Relaxed crystal structures

PrFeN2 (Cmcm), relaxed in r2SCAN:
{"group": "Cmcm", "cell": {"a": 3.369, "b": 11.378, "c": 5.592}, "sites": [["Pr", "4c", 0, 0.3713, 0.25], ["Fe", "4c", 0, 0.1082, 0.25], ["N", "4a", 0, 0, 0], ["N", "4c", 0, 0.6972, 0.25]]}

Pr2Fe2O3Te2 (I4/mmm), relaxed in r2SCAN:
{"group": "I4/mmm", "cell": {"a": 4.097, "c": 20.546}, "sites": [["Pr", "4e", 0, 0, 0.192], ["Fe", "4c", 0, 0.5, 0], ["O", "2a", 0, 0, 0], ["O", "4d", 0, 0.5, 0.25], ["Te", "4e", 0, 0, 0.4017]]}

PrFeOS2 (Pbcm), relaxed in r2SCAN:
{"group": "Pbcm", "cell": {"a": 5.791, "b": 11.336, "c": 5.531}, "sites": [["Pr", "4d", 0.8499, 0.3892, 0.25], ["Fe", "4d", 0.4849, 0.1605, 0.25], ["S", "4d", 0.0963, 0.1521, 0.25], ["S", "4d", 0.6545, 0.984, 0.25], ["O", "4c", 0.6232, 0.25, 0]]}

Pr2FeAlN4 (P21/m), relaxed in r2SCAN:
{"group": "P2_1/m", "cell": {"a": 6.714, "b": 5.675, "c": 5.922, "beta": 106.44}, "sites": [["Pr", "2e", 0.9364, 0.25, 0.7437], ["Pr", "2e", 0.4373, 0.25, 0.7508], ["Fe", "2e", 0.8046, 0.25, 0.2157], ["Al", "2e", 0.304, 0.25, 0.2196], ["N", "4f", 0.7492, 0.9981, 0.9935], ["N", "2e", 0.1055, 0.25, 0.3982], ["N", "2e", 0.5929, 0.25, 0.397]]}

LiPr2FeO6 (P21/c), relaxed in r2SCAN:
{"group": "P2_1/n", "cell": {"a": 5.428, "b": 5.373, "c": 7.614, "beta": 90.24}, "sites": [["Pr", "4e", 0.4951, 0.0265, 0.2495], ["Fe", "2a", 0, 0, 0], ["Li", "2d", 0, 0, 0.5], ["O", "4e", 0.9372, 0.994, 0.2375], ["O", "4e", 0.2134, 0.263, 0.0336], ["O", "4e", 0.2584, 0.784, 0.0337]]}

CaPrMgFeO6 (P21), relaxed in r2SCAN:
{"group": "P2_1", "cell": {"a": 5.395, "b": 5.408, "c": 7.616, "beta": 90.24}, "sites": [["Pr", "2a", 0.2441, 0.04, 0.0005], ["Ca", "2a", 0.2596, 0.9711, 0.5003], ["Fe", "2a", 0.7507, 0.0084, 0.7422], ["Mg", "2a", 0.7496, 0.0085, 0.2585], ["O", "2a", 0.6865, 1.0012, 0.9903], ["O", "2a", 0.8263, 0.0266, 0.5154], ["O", "2a", 0.9613, 0.2754, 0.7889], ["O", "2a", 0.5495, 0.7365, 0.713], ["O", "2a", 0.0164, 0.7972, 0.7872], ["O", "2a", 0.4828, 0.2132, 0.7148]]}

PrFeO4 (Cmc21), relaxed in r2SCAN:
{"group": "Cmc2_1", "cell": {"a": 3.811, "b": 13.271, "c": 5.487}, "sites": [["Pr", "4a", 0.5, 0.3585, 0.46], ["Fe", "4a", 0, 0.4098, 0.0042], ["O", "4a", 0, 0.3009, 0.1993], ["O", "4a", 0, 0.3375, 0.7489], ["O", "4a", 0, 0.4704, 0.3453], ["O", "4a", 0.5, 0.4286, 0.0357]]}

PrFeO4 (P2/c), relaxed in r2SCAN:
{"group": "P2/c", "cell": {"a": 5.081, "b": 5.514, "c": 5.317, "beta": 98.65}, "sites": [["Pr", "2e", 0, 0.7679, 0.25], ["Fe", "2f", 0.5, 0.3444, 0.25], ["O", "4g", 0.2919, 0.4251, 0.5073], ["O", "4g", 0.2662, 0.1255, 0.1352]]}

PrFeO4 (P21/c), relaxed in r2SCAN:
{"group": "P2_1/c", "cell": {"a": 6.783, "b": 5.205, "c": 8.2, "beta": 105.79}, "sites": [["Pr", "4e", 0.2844, 0.748, 0.078], ["Fe", "4e", 0.1865, 0.2716, 0.3233], ["O", "4e", 0.157, 0.2239, 0.0259], ["O", "4e", 0.0521, 0.6045, 0.2626], ["O", "4e", 0.397, 0.4807, 0.3408], ["O", "4e", 0.3453, 0.0086, 0.3476]]}

PrFeO4 (C2/c), relaxed in r2SCAN:
{"group": "I2/a", "cell": {"a": 5.654, "b": 10.857, "c": 4.81, "beta": 99.33}, "sites": [["Pr", "4e", 0.25, 0.1133, 0], ["Fe", "4e", 0.25, 0.6692, 0], ["O", "8f", 0.0376, 0.7102, 0.2407], ["O", "8f", 0.8883, 0.445, 0.2208]]}

PrFeO4 (P21/c), relaxed in r2SCANh:
{"group": "P2_1/c", "cell": {"a": 6.769, "b": 5.2, "c": 8.195, "beta": 105.63}, "sites": [["Pr", "4e", 0.2856, 0.7481, 0.0784], ["Fe", "4e", 0.1861, 0.2722, 0.323], ["O", "4e", 0.1573, 0.2229, 0.0249], ["O", "4e", 0.0512, 0.6041, 0.262], ["O", "4e", 0.3959, 0.4804, 0.3404], ["O", "4e", 0.3444, 0.0101, 0.3476]]}

PrCdZnFeO6 (P21), relaxed in r2SCAN:
{"group": "P2_1", "cell": {"a": 5.384, "b": 5.415, "c": 7.656, "beta": 90.12}, "sites": [["Pr", "2a", 0.2432, 0.04, 0.0001], ["Cd", "2a", 0.264, 0.9625, 0.5009], ["Fe", "2a", 0.7578, 0.002, 0.7429], ["Zn", "2a", 0.7493, 0.0007, 0.2673], ["O", "2a", 0.681, 0.9938, 0.9888], ["O", "2a", 0.85, 0.0388, 0.5175], ["O", "2a", 0.9597, 0.2698, 0.7976], ["O", "2a", 0.5643, 0.7174, 0.7042], ["O", "2a", 0.0188, 0.7919, 0.7935], ["O", "2a", 0.4728, 0.1914, 0.7089]]}

NaPrFeAlO6 (P21/m), relaxed in r2SCANh:
{"group": "P2_1/m", "cell": {"a": 5.258, "b": 5.238, "c": 7.443, "beta": 90.11}, "sites": [["Na", "2e", 0.2441, 0.25, 0.0003], ["Pr", "2e", 0.248, 0.25, 0.5005], ["Fe", "2e", 0.7492, 0.25, 0.2359], ["Al", "2e", 0.7495, 0.25, 0.7632], ["O", "2e", 0.7057, 0.25, 0.0077], ["O", "2e", 0.7816, 0.25, 0.5018], ["O", "4f", 0.0065, 0.5032, 0.7599], ["O", "4f", 0.4987, 0.5033, 0.7235]]}
